Relaxed crystal structures

Ge3TeSe2 (P3m1), relaxed in vdW-DF3-opt2:
{"group": "P3m1", "cell": {"a": 4.045, "c": 10.299}, "sites": [["Ge", "1a", 0, 0, 0], ["Ge", "1b", "1/3", "2/3", 0.3205], ["Ge", "1c", "2/3", "1/3", 0.6806], ["Te", "1a", 0, 0, 0.4745], ["Se", "1b", "1/3", "2/3", 0.8105], ["Se", "1c", "2/3", "1/3", 0.131]]}

Ge3TeS2 (P3m1), relaxed in vdW-DF3-opt2:
{"group": "P3m1", "cell": {"a": 3.945, "c": 10.051}, "sites": [["Ge", "1a", 0, 0, 0], ["Ge", "1b", "1/3", "2/3", 0.3122], ["Ge", "1c", "2/3", "1/3", 0.6901], ["Te", "1a", 0, 0, 0.4747], ["S", "1b", "1/3", "2/3", 0.8125], ["S", "1c", "2/3", "1/3", 0.1241]]}

Sn3TeS2 (P-3m1), relaxed in vdW-DF3-opt2:
{"group": "P-3m1", "cell": {"a": 4.237, "c": 10.341}, "sites": [["Sn", "1a", 0, 0, 0], ["Sn", "2d", "1/3", "2/3", 0.3094], ["Te", "1b", 0, 0, 0.5], ["S", "2d", "1/3", "2/3", 0.8447]]}

Sn3TeSe2 (P-3m1), relaxed in vdW-DF3-opt2:
{"group": "P-3m1", "cell": {"a": 4.333, "c": 10.607}, "sites": [["Sn", "1a", 0, 0, 0], ["Sn", "2d", "1/3", "2/3", 0.3185], ["Te", "1b", 0, 0, 0.5], ["Se", "2d", "1/3", "2/3", 0.8402]]}

Si3TeS2 (P3m1), relaxed in vdW-DF3-opt2:
{"group": "P3m1", "cell": {"a": 3.814, "c": 9.69}, "sites": [["Si", "1a", 0, 0, 0], ["Si", "1b", "1/3", "2/3", 0.3148], ["Si", "1c", "2/3", "1/3", 0.6946], ["Te", "1a", 0, 0, 0.4786], ["S", "1b", "1/3", "2/3", 0.8148], ["S", "1c", "2/3", "1/3", 0.1215]]}

Pb3TeSe2 (P-3m1), relaxed in vdW-DF3-opt2:
{"group": "P-3m1", "cell": {"a": 4.435, "c": 10.87}, "sites": [["Pb", "1a", 0, 0, 0], ["Pb", "2d", "1/3", "2/3", 0.3188], ["Te", "1b", 0, 0, 0.5], ["Se", "2d", "1/3", "2/3", 0.8399]]}
